Relaxed structures: La9Al3O2

In La9Al3O2, one O atom in 4 was replaced by C, N or F. All runs used one cell of 28 atoms, in which the atoms and the lattice relaxed.

La9Al3O2 (P-3m1), relaxed in r2SCAN:
{"group": "P-3m1", "cell": {"a": 7.142, "c": 8.757}, "sites": [["Al", "1a", 0, 0, 0], ["Al", "2d", "1/3", "2/3", 0.6661], ["La", "3e", 0, 0.5, 0], ["La", "6i", 0.1679, 0.3358, 0.3323], ["O", "2d", "1/3", "2/3", 0.1609]]}

La9Al3O2 (P-3m1), relaxed in PBEsol:
{"group": "P-3m1", "cell": {"a": 7.027, "c": 8.595}, "sites": [["Al", "1a", 0, 0, 0], ["Al", "2d", "1/3", "2/3", 0.3339], ["La", "3e", 0, 0.5, 0], ["La", "6i", 0.1671, 0.3342, 0.6668], ["O", "2d", "1/3", "2/3", 0.8367]]}

La9Al3O2 (P-3m1), relaxed in r2SCAN+D3(BJ)-ATM:
{"group": "P-3m1", "cell": {"a": 7.106, "c": 8.708}, "sites": [["Al", "1a", 0, 0, 0], ["Al", "2d", "1/3", "2/3", 0.3339], ["La", "3e", 0, 0.5, 0], ["La", "6i", 0.1674, 0.3347, 0.6671], ["O", "2d", "1/3", "2/3", 0.838]]}

La9Al3O2 (P-3m1), relaxed in HSE06:
{"group": "P-3m1", "cell": {"a": 7.152, "c": 8.786}, "sites": [["Al", "1a", 0, 0, 0], ["Al", "2d", "1/3", "2/3", 0.3338], ["La", "3e", 0, 0.5, 0], ["La", "6i", 0.1693, 0.3386, 0.6693], ["O", "2d", "1/3", "2/3", 0.8414]]}

C substituting for O in La9Al3O2 (P-3m1), 1 in 4, relaxed in r2SCAN:
28
Lattice="7.1609 0 0 -3.5805 6.2015 0 0 0 17.6232" pbc="T T T"
La 3.58 0.002 0.004
La 1.792 3.1 0.004
La 5.369 3.1 0.004
C 0 4.134 1.585
La 0 2.032 2.881
Al 3.58 2.067 2.941
La -1.821 5.186 2.881
La 1.821 5.186 2.881
La 1.829 1.056 5.884
La 5.332 1.056 5.884
Al 0 4.134 5.922
La 3.58 4.09 5.884
O 3.58 2.067 7.44
Al 0 0 8.817
La -1.789 3.101 8.832
La 1.789 3.101 8.832
La 0 6.201 8.832
O 0 4.134 10.234
La 0 2.087 11.743
La -1.773 5.158 11.743
La 1.773 5.158 11.743
Al 3.58 2.067 11.755
La 1.805 1.042 14.678
La 5.356 1.042 14.678
Al 0 4.134 14.653
La 3.58 4.117 14.678
O 3.58 2.067 16.115
Al 0 0 17.578

C substituting for O in La9Al3O2 (P-3m1), 1 in 4, relaxed in PBEsol:
28
Lattice="7.0336 0 0 -3.5168 6.0913 0 0 0 17.2898" pbc="T T T"
La 3.517 0.004 0.01
La 1.762 3.044 0.01
La 5.272 3.044 0.01
C 0 4.061 1.598
La 0 1.969 2.833
La -1.812 5.107 2.833
La 1.812 5.107 2.833
Al 3.517 2.03 2.884
La 1.792 1.035 5.767
La 5.241 1.035 5.767
La 3.517 4.022 5.767
Al 0 4.061 5.792
O 3.517 2.03 7.256
Al 0 0 8.643
La -1.758 3.046 8.661
La 1.758 3.046 8.661
La 0 6.091 8.661
O 0 4.061 10.058
La 0 2.04 11.525
Al 3.517 2.03 11.53
La -1.75 5.071 11.525
La 1.75 5.071 11.525
La 1.76 1.016 14.396
La 5.273 1.016 14.396
Al 0 4.061 14.385
La 3.517 4.059 14.396
O 3.517 2.03 15.796
Al 0 0 17.248

C substituting for O in La9Al3O2 (P-3m1), 1 in 4, relaxed in r2SCAN+D3(BJ)-ATM:
28
Lattice="7.122 0 0 -3.561 6.1678 0 0 0 17.5323" pbc="T T T"
La 3.561 0.002 0.005
La 1.782 3.083 0.005
La 5.34 3.083 0.005
C 0 4.112 1.593
La 0 2.006 2.867
Al 3.561 2.056 2.922
La -1.824 5.165 2.867
La 1.824 5.165 2.867
La 1.816 1.048 5.846
La 5.306 1.048 5.846
La 3.561 4.071 5.846
Al 0 4.112 5.888
O 3.561 2.056 7.394
Al 0 0 8.77
La -1.779 3.085 8.787
La 1.779 3.085 8.787
La 0 6.167 8.787
O 0 4.112 10.191
La 0 2.069 11.688
Al 3.561 2.056 11.695
La -1.769 5.133 11.688
La 1.769 5.133 11.688
La 1.788 1.032 14.598
La 5.334 1.032 14.598
Al 0 4.112 14.579
La 3.561 4.103 14.598
O 3.561 2.056 16.024
Al 0 0 17.489

C substituting for O in La9Al3O2 (P-3m1), 1 in 4, relaxed in HSE06:
28
Lattice="7.1842 0 0 -3.5921 6.2217 0 0 0 17.6681" pbc="T T T"
La 3.592 0 0.001
La -1.796 3.111 0.001
La 1.796 3.111 0.001
C 0 4.148 1.544
La 0 2.075 2.891
La -1.795 5.184 2.891
La 1.795 5.184 2.891
Al 3.592 2.074 2.954
La 1.838 1.061 5.92
La 5.346 1.061 5.92
Al 0 4.148 5.94
La 3.592 4.099 5.92
O 3.592 2.074 7.473
Al 0 0 8.839
La 3.592 0 8.853
La -1.796 3.111 8.853
La 1.796 3.111 8.853
O 0 4.148 10.237
La 0 2.11 11.755
Al 3.592 2.074 11.781
La -1.764 5.166 11.755
La 1.764 5.166 11.755
La 1.826 1.055 14.728
La 5.358 1.055 14.728
Al 0 4.148 14.685
La 3.592 4.113 14.728
O 3.592 2.074 16.167
Al 0 0 17.623

N substituting for O in La9Al3O2 (P-3m1), 1 in 4, relaxed in r2SCAN:
28
Lattice="7.1521 0 0 -3.5761 6.1939 0 0 0 17.5412" pbc="T T T"
La -1.776 3.104 0.011
La 1.776 3.104 0.011
La 0 6.18 0.011
N 0 4.129 1.493
La 0 2.078 2.88
Al 3.576 2.065 2.93
La -1.776 5.155 2.88
La 1.776 5.155 2.88
La 1.812 1.046 5.851
La 5.34 1.046 5.851
Al 0 4.129 5.858
La 3.576 4.102 5.851
O 3.576 2.065 7.382
Al 0 0 8.772
La -1.787 3.097 8.778
La 1.787 3.097 8.778
La 0 6.193 8.778
O 0 4.129 10.184
La 0 2.082 11.689
Al 3.576 2.065 11.701
La -1.773 5.153 11.689
La 1.773 5.153 11.689
La 1.804 1.042 14.622
La 5.348 1.042 14.622
Al 0 4.129 14.605
La 3.576 4.111 14.622
O 3.576 2.065 16.095
Al 0 0 17.524

N substituting for O in La9Al3O2 (P-3m1), 1 in 4, relaxed in PBEsol:
28
Lattice="7.0318 0 0 -3.5159 6.0897 0 0 0 17.2235" pbc="T T T"
La -1.749 3.05 0.014
La 1.749 3.05 0.014
La 0 6.079 0.014
N 0 4.06 1.504
La 0 2.021 2.827
La -1.766 5.079 2.827
La 1.766 5.079 2.827
Al 3.516 2.03 2.87
La 1.78 1.028 5.737
La 5.251 1.028 5.737
La 3.516 4.034 5.737
Al 0 4.06 5.744
O 3.516 2.03 7.224
Al 0 0 8.61
La -1.757 3.046 8.62
La 1.757 3.046 8.62
La 0 6.088 8.62
O 0 4.06 10.021
La 0 2.038 11.486
Al 3.516 2.03 11.489
La -1.751 5.071 11.486
La 1.751 5.071 11.486
Al 0 4.06 14.344
La 1.764 1.018 14.351
La 5.268 1.018 14.351
La 3.516 4.053 14.351
O 3.516 2.03 15.785
Al 0 0 17.206

N substituting for O in La9Al3O2 (P-3m1), 1 in 4, relaxed in r2SCAN+D3(BJ)-ATM:
28
Lattice="7.1153 0 0 -3.5576 6.162 0 0 0 17.4493" pbc="T T T"
La -1.767 3.088 0.011
La 1.767 3.088 0.011
La 0 6.148 0.011
N 0 4.108 1.498
La 0 2.056 2.867
Al 3.558 2.054 2.913
La -1.777 5.134 2.867
La 1.777 5.134 2.867
La 1.799 1.038 5.813
La 5.317 1.038 5.813
Al 0 4.108 5.827
La 3.558 4.085 5.813
O 3.558 2.054 7.337
Al 0 0 8.726
La -1.778 3.081 8.733
La 1.778 3.081 8.733
La 0 6.161 8.733
O 0 4.108 10.141
La 0 2.064 11.634
Al 3.558 2.054 11.64
La -1.77 5.13 11.634
La 1.77 5.13 11.634
La 1.788 1.032 14.541
La 5.327 1.032 14.541
Al 0 4.108 14.528
La 3.558 4.097 14.541
O 3.558 2.054 16.001
Al 0 0 17.431

N substituting for O in La9Al3O2 (P-3m1), 1 in 4, relaxed in HSE06:
28
Lattice="7.1665 0 0 -3.5832 6.2063 0 0 0 17.5924" pbc="T T T"
La -1.778 3.111 0.01
La 1.778 3.111 0.01
La 0 6.19 0.01
N 0 4.138 1.461
La 0 2.11 2.884
Al 3.583 2.069 2.942
La -1.756 5.151 2.884
La 1.756 5.151 2.884
La 1.824 1.053 5.887
La 5.342 1.053 5.887
Al 0 4.138 5.879
La 3.583 4.1 5.887
O 3.583 2.069 7.416
Al 0 0 8.797
La 3.583 0 8.802
La -1.791 3.103 8.802
La 1.791 3.103 8.802
O 0 4.138 10.193
La 0 2.102 11.707
Al 3.583 2.069 11.733
La -1.763 5.155 11.707
La 1.763 5.155 11.707
Al 0 4.138 14.645
La 1.822 1.052 14.676
La 5.344 1.052 14.676
La 3.583 4.102 14.676
O 3.583 2.069 16.158
Al 0 0 17.576

F substituting for O in La9Al3O2 (P-3m1), 1 in 4, relaxed in r2SCAN:
28
Lattice="7.143 0 0 -3.5715 6.1861 0 0 0 17.56" pbc="T T T"
Al 0 0 0.012
F 0 4.124 1.365
Al 3.572 2.062 2.925
La 0 2.015 2.975
La -1.826 5.178 2.975
La 1.826 5.178 2.975
La 1.805 1.042 5.873
La 5.338 1.042 5.873
Al 0 4.124 5.858
La 3.572 4.101 5.873
O 3.572 2.062 7.376
Al 0 0 8.789
La 3.572 0.001 8.786
La 1.787 3.093 8.786
La 5.356 3.093 8.786
O 0 4.124 10.192
La 0 2.077 11.689
Al 3.572 2.062 11.71
La -1.773 5.148 11.689
La 1.773 5.148 11.689
La 1.791 1.034 14.629
La 5.352 1.034 14.629
Al 0 4.124 14.631
La 3.572 4.117 14.629
O 3.572 2.062 16.12
La 3.572 0.048 17.521
La 1.827 3.069 17.521
La 5.316 3.069 17.521

F substituting for O in La9Al3O2 (P-3m1), 1 in 4, relaxed in PBEsol:
28
Lattice="7.0294 0 0 -3.5147 6.0876 0 0 0 17.2256" pbc="T T T"
Al 0 0 0.01
F 0 4.058 1.367
La 0 1.972 2.92
Al 3.515 2.029 2.87
La -1.807 5.102 2.92
La 1.807 5.102 2.92
Al 0 4.058 5.739
La 1.766 1.019 5.759
La 5.264 1.019 5.759
La 3.515 4.049 5.759
O 3.515 2.029 7.208
Al 0 0 8.617
La 3.515 0.001 8.616
La 1.758 3.044 8.616
La 5.272 3.044 8.616
O 0 4.058 10.018
La 0 2.033 11.473
Al 3.515 2.029 11.482
La -1.754 5.071 11.473
La 1.754 5.071 11.473
La 1.754 1.013 14.347
La 5.275 1.013 14.347
Al 0 4.058 14.349
La 3.515 4.062 14.347
O 3.515 2.029 15.804
La 3.515 0.042 17.191
La 1.794 3.023 17.191
La 5.235 3.023 17.191

F substituting for O in La9Al3O2 (P-3m1), 1 in 4, relaxed in r2SCAN+D3(BJ)-ATM:
28
Lattice="7.1064 0 0 -3.5532 6.1543 0 0 0 17.4606" pbc="T T T"
Al 0 0 0.012
F 0 4.103 1.372
Al 3.553 2.051 2.908
La 0 1.999 2.961
La -1.822 5.155 2.961
La 1.822 5.155 2.961
La 1.79 1.034 5.835
La 5.316 1.034 5.835
Al 0 4.103 5.822
La 3.553 4.087 5.835
O 3.553 2.051 7.324
Al 0 0 8.738
La 3.553 0.001 8.736
La 1.777 3.077 8.736
La 5.329 3.077 8.736
O 0 4.103 10.145
La 0 2.058 11.629
Al 3.553 2.051 11.644
La -1.771 5.125 11.629
La 1.771 5.125 11.629
La 1.775 1.025 14.541
La 5.331 1.025 14.541
Al 0 4.103 14.549
La 3.553 4.104 14.541
O 3.553 2.051 16.02
La 3.553 0.045 17.423
La 1.816 3.054 17.423
La 5.29 3.054 17.423

F substituting for O in La9Al3O2 (P-3m1), 1 in 4, relaxed in HSE06:
28
Lattice="7.1523 0 0 -3.5761 6.194 0 0 0 17.6446" pbc="T T T"
Al 0 0 0.017
F 0 4.129 1.33
Al 3.576 2.065 2.94
La 0 2.037 2.984
La -1.812 5.176 2.984
La 1.812 5.176 2.984
La 1.824 1.053 5.913
La 5.328 1.053 5.913
Al 0 4.129 5.9
La 3.576 4.087 5.913
O 3.576 2.065 7.444
Al 0 0 8.836
La 3.576 0.002 8.834
La 1.79 3.096 8.834
La 5.362 3.096 8.834
O 0 4.129 10.222
La 0 2.097 11.732
La -1.76 5.145 11.732
La 1.76 5.145 11.732
Al 3.576 2.065 11.77
La 1.811 1.046 14.708
La 5.341 1.046 14.708
Al 0 4.129 14.7
La 3.576 4.102 14.708
O 3.576 2.065 16.208
La 3.576 0.055 17.596
La 1.835 3.07 17.596
La 5.317 3.07 17.596
